Relaxed surfaces of BaCu3O4 (Cmmm)

Miller indices refer to the conventional cell with roughly a = 5.5 Å, b = 11.0 Å, c = 4.0 Å. A slab's termination, or an adsorbate's site, needn't be the most stable one. Unless it was free, the lattice is the bulk crystal's, which may come from another functional.

A (110) slab (4 Ba, 12 Cu and 16 O atoms), relaxed in RPBE:
32
Lattice="6.2709 0 0 0 8.2507 0 0 0 25.8388" pbc="T T F"
Ba 5.913 4.125 8.079
O 4.256 2.359 8.646
O 4.256 5.893 8.645
Cu 2.519 2.308 9.245
Cu 2.519 5.943 9.245
O 0.728 2.372 9.857
O 0.727 5.879 9.857
Cu 5.02 2.085 10.379
Cu 5.02 6.166 10.379
O 3.172 2.103 11.17
O 3.172 6.148 11.169
Cu 1.317 2.192 11.696
Cu 1.316 6.059 11.695
O 5.754 2.094 12.234
O 5.754 6.156 12.234
Ba 3.664 0 12.888
Ba 3.854 4.126 12.951
O 1.764 2.031 13.605
O 1.764 6.22 13.605
Cu 6.201 1.933 14.143
Cu 6.202 6.317 14.143
O 4.346 2.023 14.669
O 4.346 6.228 14.67
Cu 2.498 2.041 15.46
Cu 2.498 6.21 15.46
O 0.52 1.753 15.981
O 0.52 6.497 15.982
Cu 4.999 1.817 16.594
Cu 4.999 6.433 16.594
O 3.262 1.767 17.193
O 3.262 6.483 17.194
Ba 1.605 0 17.76

A (110) slab with OH added as an adsorbate (4 Ba, 12 Cu, 1 H and 17 O atoms, net moment 0.7 μB), relaxed in RPBE with the first 21 atoms held:
34
Lattice="6.2709 0 0 0 8.2507 0 0 0 25.8388" pbc="T T F"
Ba 5.915 4.126 6.828
O 4.257 2.361 7.396
O 4.257 5.891 7.396
Cu 2.519 2.311 7.995
Cu 2.519 5.941 7.995
O 0.728 2.373 8.607
O 0.728 5.879 8.607
Cu 5.02 2.088 9.129
Cu 5.02 6.163 9.129
O 3.173 2.104 9.921
O 3.173 6.147 9.92
Cu 1.317 2.192 10.445
Cu 1.317 6.059 10.445
O 5.755 2.098 10.984
O 5.755 6.152 10.984
Ba 3.664 0 11.636
Ba 3.854 4.125 11.703
O 1.763 2.027 12.355
O 1.763 6.224 12.355
Cu 6.201 1.934 12.894
Cu 6.201 6.317 12.894
O 4.338 2.021 13.42
O 4.424 6.245 13.633
Cu 2.478 2.054 14.221
Cu 2.442 6.187 14.194
O 0.507 1.786 14.732
O 0.505 6.517 14.69
Cu 4.981 1.904 15.33
Cu 5.005 6.457 15.454
O 3.256 1.816 15.932
O 3.196 6.403 15.897
Ba 1.545 8.226 16.585
O 5.613 6.83 17.209
H 4.855 6.58 17.76
